Relaxed structures from a DFT study of these cases:
- a 2-atom Au cluster on hydroxylated α-Al2O3(0001), with 15.3 bridging OH per nm²
- a single Au adatom on hydroxylated α-Al2O3(0001), with 15.3 bridging OH per nm²
- a 3-atom Au cluster on hydroxylated α-Al2O3(0001), with 15.3 bridging OH per nm²
- a 4-atom Au cluster on hydroxylated α-Al2O3(0001), with 15.3 bridging OH per nm²
- a 5-atom Au cluster on hydroxylated α-Al2O3(0001), with 15.3 bridging OH per nm²
- a 6-atom Au cluster on hydroxylated α-Al2O3(0001), with 15.3 bridging OH per nm²

They can include metastable forms and reference structures, such as a clean host or a free molecule. Learned potentials proposed many of the starting structures, and made any amorphous part.

A slab (Al49Au3H21O84, net moment 1 μB), relaxed in PBEsol with the first 35 atoms held:
157
Lattice="12.5758 0 0 -6.2879 10.891 0 0 0 26" pbc="T T F"
Al 0.001 0 2
Al 8.085 1.556 2
Al 3.594 3.112 2
Al -0.897 4.668 2
Al 7.187 6.224 2
Al 2.696 7.78 2
Al -1.796 9.336 2
O 11.002 0.59 2.137
O 1.299 1.069 2.137
O 3.871 1.453 2.137
O 6.511 2.146 2.137
O 9.383 2.625 2.137
O -0.621 3.009 2.137
O 2.019 3.702 2.137
O 4.892 4.181 2.137
O 7.464 4.565 2.137
O -2.472 5.258 2.137
O 0.401 5.737 2.137
O 2.972 6.121 2.137
O 5.612 6.814 2.137
O -4.091 7.293 2.137
O -1.519 7.677 2.137
O 1.121 8.369 2.137
O 3.994 8.848 2.137
O 6.565 9.233 2.137
O -3.37 9.925 2.137
O -0.498 10.404 2.137
O 2.074 10.788 2.137
Al 5.39 1.038 3.002
Al 0.899 2.594 3.002
Al 8.984 4.149 3.002
Al 4.492 5.705 3.002
Al 0.001 7.261 3.002
Al -4.49 8.817 3.002
Al 3.594 10.373 3.002
Al 2.694 0.52 3.292
Al 10.779 2.075 3.292
Al 6.289 3.632 3.294
Al 1.798 5.187 3.293
Al -2.695 6.741 3.293
Al 5.39 8.298 3.294
Al 0.901 9.854 3.292
O 4.273 0.067 4.292
O 6.785 0.556 4.289
O 9.598 0.932 4.286
O -0.219 1.624 4.286
O 2.297 2.113 4.288
O 5.105 2.486 4.292
O 7.866 3.179 4.29
O 10.379 3.67 4.287
O 0.616 4.045 4.287
O 3.377 4.735 4.289
O 5.889 5.224 4.289
O 8.701 5.602 4.288
O -1.115 6.292 4.29
O 1.398 6.781 4.288
O 4.212 7.155 4.288
O 6.971 7.847 4.291
O -3.094 8.34 4.291
O -0.279 8.713 4.288
O 2.478 9.401 4.29
O 4.99 9.891 4.286
O -4.769 10.267 4.291
Al 12.573 -0.001 5.161
Al 8.086 1.554 5.164
Al 3.591 3.113 5.168
Al -0.899 4.666 5.165
Al 7.188 6.223 5.168
Al 2.7 7.776 5.167
Al -1.792 9.335 5.152
Al 5.387 1.04 5.621
Al 0.892 2.599 5.62
Al 8.979 4.15 5.624
Al 4.49 5.703 5.627
Al 0.003 7.256 5.622
Al -4.495 8.819 5.629
Al 3.589 10.37 5.624
O 8.358 0.122 6.48
O 11.182 0.476 6.481
O 1.1 0.962 6.467
O 3.865 1.663 6.495
O 6.694 2.033 6.486
O 9.195 2.518 6.481
O -0.626 3.235 6.477
O 2.207 3.591 6.479
O 4.706 4.068 6.487
O 7.463 4.791 6.483
O -2.29 5.145 6.486
O 0.214 5.629 6.484
O 2.971 6.343 6.482
O 5.798 6.7 6.488
O 8.302 7.19 6.488
O -1.524 7.896 6.473
O 1.306 8.256 6.486
O 3.808 8.741 6.486
O 6.562 9.457 6.481
O -3.18 9.824 6.508
O -0.684 10.298 6.49
Al 2.656 0.532 7.396
Al 10.779 2.073 7.406
Al 6.294 3.63 7.413
Al 1.799 5.182 7.412
Al -2.697 6.733 7.415
Al 5.392 8.296 7.418
Al 0.914 9.851 7.412
Al 12.546 0.017 7.749
Al 8.065 1.579 7.75
Al -1.794 9.319 7.719
Al 3.574 3.131 7.76
Al -0.923 4.687 7.752
Al 7.161 6.245 7.756
Al 2.674 7.797 7.754
O 6.921 0.444 8.633
H 4.941 0.668 8.591
O 9.606 1.08 8.592
O -0.423 1.553 8.644
O 2.419 1.997 8.595
O 5.122 2.622 8.59
O 10.519 3.551 8.639
O 0.623 4.195 8.594
O 6.03 5.103 8.641
O 8.708 5.761 8.602
O 1.541 6.661 8.642
O 4.218 7.305 8.6
O -2.938 8.239 8.647
O -0.263 8.856 8.59
O 5.135 9.775 8.647
O -4.759 10.442 8.6
O 4.18 0.019 8.664
H 0.339 2.181 8.652
O 7.667 3.105 8.658
H 8.436 3.724 8.677
O 3.174 4.657 8.662
H 3.938 5.283 8.681
O -1.32 6.218 8.655
H -0.549 6.835 8.671
O 6.766 7.774 8.66
H 7.525 8.403 8.687
O 2.279 9.331 8.657
H 3.044 9.954 8.674
H 7.313 0.147 9.471
H 9.787 1.345 9.504
H 2.536 1.788 9.544
H 5.28 2.86 9.515
H -1.63 3.238 9.454
H 0.792 4.46 9.509
H 6.449 4.791 9.461
H 8.874 6.04 9.513
H 1.967 6.349 9.458
H 4.39 7.591 9.508
H -2.523 7.932 9.471
H -0.111 9.108 9.513
H 5.561 9.49 9.473
H -4.684 10.74 9.537
Au -2.449 10.764 10.722
Au 1.562 0.766 11.831
Au -2.745 10.529 13.216

A slab (Al49Au3H21O84, net moment 1 μB), relaxed in rev-vdW-DF2 with the first 35 atoms held:
157
Lattice="12.5758 0 0 -6.2879 10.891 0 0 0 26" pbc="T T F"
Al 0.001 0 2
Al 8.085 1.556 2
Al 3.594 3.112 2
Al -0.897 4.668 2
Al 7.187 6.224 2
Al 2.696 7.78 2
Al -1.796 9.336 2
O 11.002 0.59 2.137
O 1.299 1.069 2.137
O 3.871 1.453 2.137
O 6.511 2.146 2.137
O 9.383 2.625 2.137
O -0.621 3.009 2.137
O 2.019 3.702 2.137
O 4.892 4.181 2.137
O 7.464 4.565 2.137
O -2.472 5.258 2.137
O 0.401 5.737 2.137
O 2.972 6.121 2.137
O 5.612 6.814 2.137
O -4.091 7.293 2.137
O -1.519 7.677 2.137
O 1.121 8.369 2.137
O 3.994 8.848 2.137
O 6.565 9.233 2.137
O -3.37 9.925 2.137
O -0.498 10.404 2.137
O 2.074 10.788 2.137
Al 5.39 1.038 3.002
Al 0.899 2.594 3.002
Al 8.984 4.149 3.002
Al 4.492 5.705 3.002
Al 0.001 7.261 3.002
Al -4.49 8.817 3.002
Al 3.594 10.373 3.002
Al 2.694 0.52 3.3
Al 10.78 2.075 3.3
Al 6.289 3.632 3.302
Al 1.798 5.187 3.301
Al -2.695 6.741 3.301
Al 5.39 8.298 3.302
Al 0.901 9.854 3.3
O 4.273 0.066 4.302
O 6.787 0.556 4.299
O 9.598 0.933 4.296
O -0.22 1.623 4.295
O 2.299 2.113 4.296
O 5.106 2.488 4.301
O 7.865 3.177 4.3
O 10.381 3.669 4.296
O 0.615 4.046 4.296
O 3.377 4.734 4.299
O 5.891 5.224 4.299
O 8.701 5.603 4.299
O -1.116 6.291 4.3
O 1.4 6.78 4.298
O 4.211 7.156 4.299
O 6.97 7.845 4.301
O -3.092 8.339 4.301
O -0.28 8.714 4.298
O 2.477 9.4 4.3
O 4.992 9.891 4.295
O -4.77 10.268 4.3
Al 12.574 -0.001 5.175
Al 8.087 1.554 5.18
Al 3.591 3.113 5.181
Al -0.899 4.666 5.18
Al 7.188 6.222 5.182
Al 2.7 7.776 5.182
Al -1.793 9.334 5.167
Al 5.389 1.04 5.637
Al 0.893 2.6 5.636
Al 8.979 4.149 5.641
Al 4.491 5.704 5.644
Al 0.004 7.256 5.639
Al -4.495 8.818 5.645
Al 3.59 10.37 5.641
O 8.358 0.119 6.502
O 11.182 0.477 6.501
O 1.103 0.963 6.486
O 3.866 1.661 6.514
O 6.694 2.034 6.506
O 9.198 2.518 6.503
O -0.626 3.232 6.499
O 2.207 3.593 6.497
O 4.709 4.069 6.508
O 7.462 4.788 6.505
O -2.29 5.146 6.507
O 0.216 5.629 6.505
O 2.971 6.341 6.504
O 5.797 6.702 6.509
O 8.304 7.189 6.508
O -1.524 7.895 6.495
O 1.306 8.257 6.506
O 3.811 8.741 6.507
O 6.561 9.454 6.502
O -3.181 9.824 6.525
O -0.683 10.298 6.511
Al 2.659 0.531 7.42
Al 10.78 2.072 7.435
Al 6.295 3.629 7.442
Al 1.8 5.182 7.439
Al -2.696 6.733 7.442
Al 5.393 8.296 7.446
Al 0.914 9.85 7.44
Al -1.795 9.32 7.746
Al 12.547 0.016 7.771
Al 8.067 1.577 7.777
Al 3.575 3.132 7.784
Al -0.921 4.685 7.779
Al 7.163 6.245 7.783
Al 2.676 7.796 7.78
H 4.931 0.657 8.629
O 9.607 1.082 8.622
O 2.422 2 8.621
O 5.12 2.626 8.623
O 0.624 4.194 8.624
O 8.709 5.762 8.632
O 4.218 7.307 8.63
O -0.264 8.858 8.619
O -4.76 10.439 8.622
O 4.171 0.013 8.698
O 6.918 0.448 8.66
O -0.42 1.548 8.673
H 0.338 2.176 8.694
O 7.668 3.101 8.69
O 10.516 3.555 8.666
H 8.433 3.72 8.72
O 3.174 4.653 8.693
O 6.025 5.109 8.668
H 3.935 5.277 8.724
O -1.318 6.215 8.686
O 1.535 6.666 8.667
H -0.55 6.83 8.714
O 6.768 7.771 8.691
O -2.944 8.243 8.671
H 7.525 8.397 8.731
O 2.28 9.326 8.688
O 5.131 9.781 8.672
H 3.043 9.947 8.718
H 7.269 0.178 9.524
H 9.787 1.318 9.543
H -1.676 3.27 9.511
H 0.793 4.427 9.548
H 6.4 4.826 9.517
H 1.916 6.382 9.514
H 4.389 7.565 9.546
H -2.571 7.96 9.523
H -0.103 9.075 9.549
H 5.515 9.523 9.526
H 2.532 1.817 9.574
H 5.275 2.844 9.553
H 8.875 6.012 9.551
H -4.694 10.725 9.56
Au -2.445 10.754 10.797
Au 1.502 0.825 11.867
Au -2.813 10.525 13.305

A slab (Al49Au4H21O84), relaxed in r2SCAN+rVV10 with the first 35 atoms held:
158
Lattice="12.5758 0 0 -6.2879 10.891 0 0 0 26" pbc="T T F"
Al 0.001 0 2
Al 8.085 1.556 2
Al 3.594 3.112 2
Al -0.897 4.668 2
Al 7.187 6.224 2
Al 2.696 7.78 2
Al -1.796 9.336 2
O 11.002 0.59 2.137
O 1.299 1.069 2.137
O 3.871 1.453 2.137
O 6.511 2.146 2.137
O 9.383 2.625 2.137
O -0.621 3.009 2.137
O 2.019 3.702 2.137
O 4.892 4.181 2.137
O 7.464 4.565 2.137
O -2.472 5.258 2.137
O 0.401 5.737 2.137
O 2.972 6.121 2.137
O 5.612 6.814 2.137
O -4.091 7.293 2.137
O -1.519 7.677 2.137
O 1.121 8.369 2.137
O 3.994 8.848 2.137
O 6.565 9.233 2.137
O -3.37 9.925 2.137
O -0.498 10.404 2.137
O 2.074 10.788 2.137
Al 5.39 1.038 3.002
Al 0.899 2.594 3.002
Al 8.984 4.149 3.002
Al 4.492 5.705 3.002
Al 0.001 7.261 3.002
Al -4.49 8.817 3.002
Al 3.594 10.373 3.002
Al 2.697 0.52 3.278
Al 10.779 2.074 3.278
Al 6.289 3.63 3.279
Al 1.799 5.187 3.278
Al -2.695 6.743 3.277
Al 5.39 8.298 3.278
Al 0.899 9.855 3.28
O 4.276 0.065 4.279
O 6.79 0.559 4.278
O 9.598 0.933 4.279
O -0.215 1.621 4.277
O 2.298 2.115 4.276
O 5.106 2.487 4.277
O 7.869 3.177 4.278
O 10.382 3.675 4.278
O 0.615 4.045 4.277
O 3.378 4.732 4.279
O 5.891 5.227 4.275
O 8.7 5.602 4.28
O -1.113 6.289 4.279
O 1.398 6.782 4.28
O 4.206 7.155 4.279
O 6.969 7.845 4.277
O -3.09 8.339 4.278
O -0.285 8.71 4.28
O 2.48 9.399 4.281
O 4.992 9.896 4.277
O -4.776 10.268 4.277
Al -0.001 0.001 5.147
Al -0.895 4.669 5.141
Al 8.085 1.555 5.156
Al 3.597 3.11 5.155
Al 7.182 6.222 5.151
Al 2.698 7.777 5.158
Al -1.795 9.337 5.154
Al 5.39 1.037 5.613
Al 0.903 2.592 5.605
Al 8.98 4.153 5.611
Al 4.487 5.702 5.613
Al 0.003 7.262 5.607
Al -4.495 8.822 5.604
Al 3.59 10.371 5.613
O 8.367 0.121 6.47
O 11.188 0.478 6.474
O 1.114 0.96 6.464
O 3.87 1.674 6.465
O 6.696 2.03 6.47
O 9.194 2.52 6.457
O -0.627 3.221 6.451
O 2.205 3.588 6.465
O 4.709 4.073 6.467
O 7.466 4.79 6.466
O -2.282 5.162 6.473
O 0.213 5.629 6.474
O 2.971 6.343 6.469
O 5.793 6.697 6.468
O 8.289 7.191 6.455
O -1.519 7.889 6.471
O 1.305 8.255 6.47
O 3.809 8.742 6.469
O 6.562 9.45 6.461
O -3.184 9.81 6.464
O -0.682 10.295 6.469
Al 2.703 0.514 7.395
Al 10.765 2.075 7.385
Al 6.293 3.625 7.397
Al 1.809 5.182 7.407
Al -2.723 6.759 7.364
Al 5.387 8.288 7.398
Al 0.906 9.853 7.4
Al 8.068 1.573 7.732
Al 3.578 3.13 7.725
Al -0.902 4.654 7.696
Al 7.161 6.238 7.724
Al 2.674 7.798 7.731
Al -1.81 9.359 7.728
Al 6.276 10.88 7.707
H 0.4 2.143 8.547
O 0.627 4.209 8.546
O 6.941 0.441 8.611
O 9.619 1.12 8.581
O -0.369 1.54 8.611
O 2.431 2.005 8.594
O 5.114 2.651 8.57
O 7.664 3.097 8.624
O -2.062 3.578 8.56
O 3.173 4.649 8.628
O 6.045 5.108 8.613
O 8.72 5.787 8.566
O -1.24 6.238 8.632
O 1.53 6.672 8.598
H -0.476 6.854 8.56
O 4.214 7.32 8.572
O 6.763 7.762 8.623
O -2.947 8.223 8.584
H 7.512 8.38 8.647
O -0.272 8.869 8.567
O 2.274 9.318 8.63
O 5.141 9.783 8.61
O -4.764 10.429 8.567
O -2.22 10.875 8.628
H 4.816 0.604 8.665
H 8.422 3.705 8.657
H 3.924 5.265 8.666
H 3.026 9.932 8.67
H 7.304 0.173 9.458
H 9.777 1.389 9.494
H 2.749 1.76 9.466
H 5.281 2.886 9.483
H -1.815 3.369 9.482
H 0.767 4.238 9.496
H 6.418 4.834 9.455
H 8.835 6.042 9.488
H 1.83 6.397 9.469
H 4.378 7.551 9.486
H -2.68 8.008 9.486
H -0.111 9.075 9.488
H 5.499 9.516 9.46
H -4.605 10.666 9.481
Au -1.509 6.117 10.74
Au -0.666 2.093 10.881
Au -1.236 3.987 12.408
Au -1.915 6.392 13.232

A slab (Al49Au4H21O84), relaxed in r2SCAN+rVV10 with the first 35 atoms held:
158
Lattice="12.5758 0 0 -6.2879 10.891 0 0 0 26" pbc="T T F"
Al 0.001 0 2
Al 8.085 1.556 2
Al 3.594 3.112 2
Al -0.897 4.668 2
Al 7.187 6.224 2
Al 2.696 7.78 2
Al -1.796 9.336 2
O 11.002 0.59 2.137
O 1.299 1.069 2.137
O 3.871 1.453 2.137
O 6.511 2.146 2.137
O 9.383 2.625 2.137
O -0.621 3.009 2.137
O 2.019 3.702 2.137
O 4.892 4.181 2.137
O 7.464 4.565 2.137
O -2.472 5.258 2.137
O 0.401 5.737 2.137
O 2.972 6.121 2.137
O 5.612 6.814 2.137
O -4.091 7.293 2.137
O -1.519 7.677 2.137
O 1.121 8.369 2.137
O 3.994 8.848 2.137
O 6.565 9.233 2.137
O -3.37 9.925 2.137
O -0.498 10.404 2.137
O 2.074 10.788 2.137
Al 5.39 1.038 3.002
Al 0.899 2.594 3.002
Al 8.984 4.149 3.002
Al 4.492 5.705 3.002
Al 0.001 7.261 3.002
Al -4.49 8.817 3.002
Al 3.594 10.373 3.002
Al 2.695 0.518 3.279
Al 10.78 2.074 3.279
Al 6.291 3.631 3.277
Al 1.796 5.187 3.277
Al -2.694 6.743 3.278
Al 5.392 8.299 3.279
Al 0.898 9.855 3.277
O 4.276 0.065 4.279
O 6.79 0.56 4.277
O 9.597 0.932 4.278
O -0.214 1.62 4.281
O 2.297 2.118 4.28
O 5.107 2.489 4.278
O 7.869 3.176 4.279
O 10.383 3.67 4.276
O 0.617 4.044 4.28
O 3.378 4.731 4.279
O 5.89 5.226 4.278
O 8.698 5.599 4.277
O -1.115 6.288 4.276
O 1.4 6.784 4.276
O 4.206 7.154 4.277
O 6.97 7.843 4.279
O -3.093 8.339 4.276
O -0.285 8.713 4.278
O 2.481 9.401 4.275
O 4.993 9.894 4.278
O -4.776 10.268 4.278
Al 3.597 3.111 5.142
Al 2.696 7.782 5.141
Al 8.088 1.556 5.155
Al -0.9 4.667 5.151
Al 7.189 6.221 5.156
Al -1.801 9.333 5.155
Al -6.285 10.889 5.158
Al 5.391 1.036 5.607
Al 0.896 2.592 5.614
Al 8.981 4.147 5.612
Al 4.495 5.705 5.604
Al -0.005 7.268 5.607
Al -4.495 8.815 5.613
Al 3.595 10.373 5.608
O 8.363 0.115 6.467
O 11.187 0.476 6.469
O 1.115 0.964 6.47
O 3.868 1.672 6.458
O 6.696 2.031 6.466
O 9.199 2.517 6.469
O -0.618 3.232 6.468
O 2.208 3.598 6.484
O 4.705 4.073 6.471
O 7.462 4.786 6.465
O -2.29 5.141 6.466
O 0.205 5.632 6.452
O 2.967 6.327 6.459
O 5.796 6.698 6.466
O 8.301 7.185 6.466
O -1.52 7.9 6.463
O 1.313 8.267 6.459
O 3.81 8.736 6.462
O 6.564 9.455 6.468
O -3.188 9.808 6.47
O -0.689 10.299 6.463
Al 2.694 0.508 7.399
Al 10.785 2.07 7.398
Al 6.301 3.627 7.399
Al 1.766 5.194 7.37
Al -2.692 6.738 7.395
Al 5.399 8.292 7.405
Al 0.885 9.862 7.378
Al 12.554 0.014 7.732
Al 8.069 1.575 7.729
Al 3.592 3.095 7.697
Al -0.924 4.681 7.722
Al 7.17 6.243 7.726
Al 2.688 7.784 7.697
Al -1.815 9.35 7.73
O 1.538 6.668 8.547
O 6.933 0.443 8.594
O 9.608 1.092 8.568
O -0.423 1.537 8.629
O 2.452 2.014 8.608
O 5.121 2.65 8.564
O 7.665 3.096 8.628
O -2.042 3.551 8.611
O 0.632 4.231 8.575
O 3.252 4.668 8.632
O 6.027 5.115 8.596
H 4.001 5.303 8.562
O 8.707 5.764 8.569
O -1.318 6.205 8.619
H -0.568 6.822 8.636
O 4.217 7.305 8.551
O 6.765 7.761 8.626
O -2.939 8.22 8.611
O -0.259 8.884 8.558
O 2.318 9.35 8.614
O 5.123 9.777 8.596
H 3.075 9.971 8.593
O -4.768 10.438 8.573
O -2.221 10.875 8.623
H 4.821 0.595 8.655
H 0.332 2.148 8.67
H 8.415 3.713 8.664
H 7.515 8.378 8.664
H 7.231 0.195 9.473
H 9.776 1.309 9.485
H 2.801 1.756 9.467
H 5.275 2.857 9.487
H -1.675 3.282 9.456
H 0.742 4.516 9.488
H 6.347 4.867 9.467
H 8.873 5.999 9.482
H 1.722 6.564 9.494
H 4.302 7.491 9.492
H -2.575 7.95 9.458
H -0.079 9.035 9.491
H 5.413 9.515 9.473
H -4.605 10.666 9.489
Au 3.015 4.53 10.746
Au 2.259 8.607 10.815
Au 2.42 6.651 12.362
Au 2.773 4.182 13.242

A slab (Al49Au4H21O84), relaxed in r2SCAN+rVV10 with the first 35 atoms held:
158
Lattice="12.5758 0 0 -6.2879 10.891 0 0 0 26" pbc="T T F"
Al 0.001 0 2
Al 8.085 1.556 2
Al 3.594 3.112 2
Al -0.897 4.668 2
Al 7.187 6.224 2
Al 2.696 7.78 2
Al -1.796 9.336 2
O 11.002 0.59 2.137
O 1.299 1.069 2.137
O 3.871 1.453 2.137
O 6.511 2.146 2.137
O 9.383 2.625 2.137
O -0.621 3.009 2.137
O 2.019 3.702 2.137
O 4.892 4.181 2.137
O 7.464 4.565 2.137
O -2.472 5.258 2.137
O 0.401 5.737 2.137
O 2.972 6.121 2.137
O 5.612 6.814 2.137
O -4.091 7.293 2.137
O -1.519 7.677 2.137
O 1.121 8.369 2.137
O 3.994 8.848 2.137
O 6.565 9.233 2.137
O -3.37 9.925 2.137
O -0.498 10.404 2.137
O 2.074 10.788 2.137
Al 5.39 1.038 3.002
Al 0.899 2.594 3.002
Al 8.984 4.149 3.002
Al 4.492 5.705 3.002
Al 0.001 7.261 3.002
Al -4.49 8.817 3.002
Al 3.594 10.373 3.002
Al 2.695 0.518 3.28
Al 10.78 2.074 3.28
Al 6.29 3.631 3.277
Al 1.797 5.187 3.279
Al -2.694 6.743 3.279
Al 5.39 8.299 3.279
Al 0.898 9.854 3.28
O 4.277 0.064 4.276
O 6.789 0.559 4.28
O 9.598 0.934 4.283
O -0.216 1.622 4.282
O 2.292 2.12 4.276
O 5.11 2.488 4.277
O 7.873 3.175 4.279
O 10.382 3.669 4.282
O 0.615 4.045 4.283
O 3.374 4.733 4.277
O 5.89 5.225 4.273
O 8.7 5.599 4.276
O -1.114 6.288 4.281
O 1.399 6.782 4.281
O 4.202 7.155 4.278
O 6.973 7.847 4.273
O -3.091 8.338 4.276
O -0.283 8.711 4.28
O 2.478 9.402 4.282
O 4.991 9.895 4.28
O -4.774 10.269 4.278
Al 3.595 3.109 5.14
Al 7.187 6.224 5.141
Al 0.003 -0.001 5.155
Al 8.086 1.554 5.153
Al -0.898 4.667 5.154
Al 2.693 7.779 5.155
Al -1.796 9.335 5.151
Al 5.388 1.039 5.613
Al 0.895 2.594 5.615
Al 8.983 4.148 5.61
Al 4.489 5.709 5.605
Al -0.004 7.264 5.612
Al -4.493 8.816 5.61
Al 3.592 10.373 5.615
O 3.845 1.667 6.431
O 4.689 4.072 6.449
O 5.804 6.715 6.434
O 8.361 0.12 6.469
O 11.187 0.478 6.471
O 1.112 0.966 6.47
O 6.715 2.041 6.464
O 9.196 2.525 6.487
O -0.621 3.234 6.471
O 2.199 3.6 6.486
O 7.465 4.778 6.456
O -2.288 5.143 6.471
O 0.211 5.634 6.469
O 2.971 6.332 6.477
O 8.304 7.181 6.458
O -1.522 7.897 6.465
O 1.306 8.253 6.473
O 3.805 8.738 6.467
O 6.566 9.458 6.461
O -3.187 9.808 6.463
O -0.682 10.299 6.466
Al 2.696 0.51 7.391
Al 10.787 2.071 7.4
Al 6.28 3.639 7.372
Al 1.779 5.192 7.389
Al -2.695 6.734 7.4
Al 5.395 8.295 7.385
Al 0.898 9.85 7.396
Al 12.557 0.015 7.73
Al 8.073 1.569 7.727
Al 3.571 3.108 7.7
Al -0.922 4.684 7.726
Al 7.171 6.248 7.701
Al 2.68 7.803 7.732
Al -1.822 9.341 7.72
O 5.132 2.632 8.451
O 6.001 5.13 8.493
O 6.929 0.457 8.612
H 4.836 0.562 8.635
O 9.608 1.096 8.575
O -0.42 1.538 8.634
O 2.465 2 8.62
O -2.041 3.553 8.62
O 0.629 4.222 8.583
H 3.969 5.282 8.566
O 8.695 5.755 8.566
O -1.32 6.205 8.631
O 1.562 6.659 8.616
O 4.223 7.315 8.557
O 6.763 7.759 8.614
O -2.952 8.214 8.604
O -0.279 8.88 8.572
O 2.267 9.322 8.63
O 5.138 9.774 8.603
O -4.765 10.437 8.572
O -2.221 10.862 8.614
H 0.338 2.146 8.668
O 7.678 3.095 8.698
H 8.418 3.734 8.695
O 3.228 4.651 8.68
H -0.577 6.83 8.656
H 7.514 8.375 8.659
H 3.023 9.933 8.662
H 5.302 2.473 9.388
H 6.136 5.025 9.447
H 5.5 9.486 9.445
H 7.274 0.187 9.467
H 9.79 1.317 9.488
H 2.858 1.745 9.465
H -1.653 3.274 9.454
H 0.745 4.514 9.488
H 8.8 6 9.487
H 1.937 6.411 9.464
H 4.444 7.459 9.479
H -2.594 7.945 9.453
H -0.128 9.135 9.483
H -4.591 10.693 9.478
Au 4.156 4.182 10.921
Au 6.708 3.334 11.01
Au 4.71 1.651 11.598
Au 6.103 5.832 11.728

A slab (Al49Au4H21O84), relaxed in r2SCAN+rVV10 with the first 35 atoms held:
158
Lattice="12.5758 0 0 -6.2879 10.891 0 0 0 26" pbc="T T F"
Al 0.001 0 2
Al 8.085 1.556 2
Al 3.594 3.112 2
Al -0.897 4.668 2
Al 7.187 6.224 2
Al 2.696 7.78 2
Al -1.796 9.336 2
O 11.002 0.59 2.137
O 1.299 1.069 2.137
O 3.871 1.453 2.137
O 6.511 2.146 2.137
O 9.383 2.625 2.137
O -0.621 3.009 2.137
O 2.019 3.702 2.137
O 4.892 4.181 2.137
O 7.464 4.565 2.137
O -2.472 5.258 2.137
O 0.401 5.737 2.137
O 2.972 6.121 2.137
O 5.612 6.814 2.137
O -4.091 7.293 2.137
O -1.519 7.677 2.137
O 1.121 8.369 2.137
O 3.994 8.848 2.137
O 6.565 9.233 2.137
O -3.37 9.925 2.137
O -0.498 10.404 2.137
O 2.074 10.788 2.137
Al 5.39 1.038 3.002
Al 0.899 2.594 3.002
Al 8.984 4.149 3.002
Al 4.492 5.705 3.002
Al 0.001 7.261 3.002
Al -4.49 8.817 3.002
Al 3.594 10.373 3.002
Al 2.696 0.52 3.282
Al 10.78 2.075 3.281
Al 6.289 3.629 3.282
Al 1.798 5.186 3.282
Al -2.693 6.743 3.279
Al 5.389 8.3 3.279
Al 0.898 9.855 3.282
O 4.276 0.065 4.28
O 6.788 0.558 4.278
O 9.597 0.933 4.279
O -0.216 1.622 4.281
O 2.298 2.114 4.279
O 5.107 2.489 4.279
O 7.87 3.177 4.28
O 10.383 3.671 4.279
O 0.617 4.044 4.279
O 3.379 4.733 4.282
O 5.89 5.23 4.278
O 8.703 5.601 4.278
O -1.112 6.288 4.28
O 1.399 6.781 4.279
O 4.209 7.157 4.282
O 6.968 7.845 4.277
O -3.093 8.337 4.278
O -0.284 8.71 4.28
O 2.478 9.401 4.279
O 4.992 9.894 4.279
O -4.778 10.267 4.28
Al -0.893 4.666 5.147
Al 7.189 6.223 5.136
Al 12.574 0.001 5.154
Al 8.083 1.555 5.155
Al 3.597 3.11 5.155
Al 2.693 7.779 5.152
Al -1.795 9.335 5.155
Al 5.388 1.034 5.615
Al 0.9 2.591 5.614
Al 8.986 4.146 5.613
Al 4.489 5.705 5.615
Al 0 7.26 5.611
Al -4.492 8.822 5.603
Al 3.586 10.38 5.611
O 7.454 4.782 6.449
O 8.358 0.121 6.466
O 11.187 0.476 6.467
O 1.113 0.957 6.467
O 3.871 1.677 6.465
O 6.694 2.031 6.467
O 9.199 2.519 6.468
O -0.622 3.228 6.463
O 2.206 3.589 6.468
O 4.709 4.077 6.47
O -2.277 5.151 6.469
O 0.219 5.629 6.471
O 2.973 6.346 6.468
O 5.8 6.71 6.48
O 8.288 7.186 6.455
O -1.522 7.89 6.465
O 1.305 8.254 6.468
O 3.799 8.745 6.458
O 6.563 9.445 6.469
O -3.184 9.813 6.458
O -0.685 10.292 6.468
Al 2.702 0.515 7.392
Al 10.78 2.07 7.401
Al 6.287 3.62 7.395
Al 1.809 5.183 7.398
Al -2.702 6.745 7.378
Al 5.363 8.312 7.364
Al 0.898 9.85 7.399
Al 12.559 0.023 7.73
Al 8.062 1.573 7.729
Al 3.572 3.128 7.73
Al -0.9 4.666 7.712
Al 7.181 6.205 7.689
Al 2.674 7.798 7.728
Al -1.818 9.35 7.731
O 8.716 5.764 8.528
H 7.608 8.408 8.538
O 6.929 0.443 8.604
O 9.604 1.105 8.574
O -0.426 1.539 8.628
O 2.442 1.995 8.604
O 5.115 2.663 8.572
O 7.659 3.098 8.621
O -2.046 3.571 8.602
O 0.633 4.205 8.567
O 3.174 4.652 8.629
O 6.05 5.129 8.616
O -1.255 6.218 8.635
O 1.55 6.669 8.61
H -0.506 6.847 8.609
O 4.233 7.337 8.565
O 6.842 7.793 8.621
O -2.975 8.223 8.561
O -0.279 8.866 8.565
O 2.272 9.319 8.624
O 5.138 9.776 8.587
O -4.764 10.423 8.561
O -2.222 10.871 8.625
H 4.822 0.59 8.66
H 0.325 2.155 8.664
H 8.412 3.713 8.655
H 3.929 5.262 8.665
H 3.018 9.941 8.652
H 7.27 0.175 9.46
H 9.77 1.338 9.487
H 2.794 1.724 9.455
H 5.287 2.892 9.485
H -1.732 3.335 9.478
H 0.797 4.419 9.486
H 6.418 4.861 9.463
H 8.891 5.919 9.474
H 1.895 6.406 9.467
H 4.379 7.561 9.491
H -2.778 7.981 9.483
H -0.131 9.047 9.493
H 5.402 9.548 9.487
H -4.589 10.615 9.482
Au 6.668 7.629 10.734
Au -1.977 6.295 10.84
Au -3.889 6.781 12.38
Au 6.286 7.501 13.231
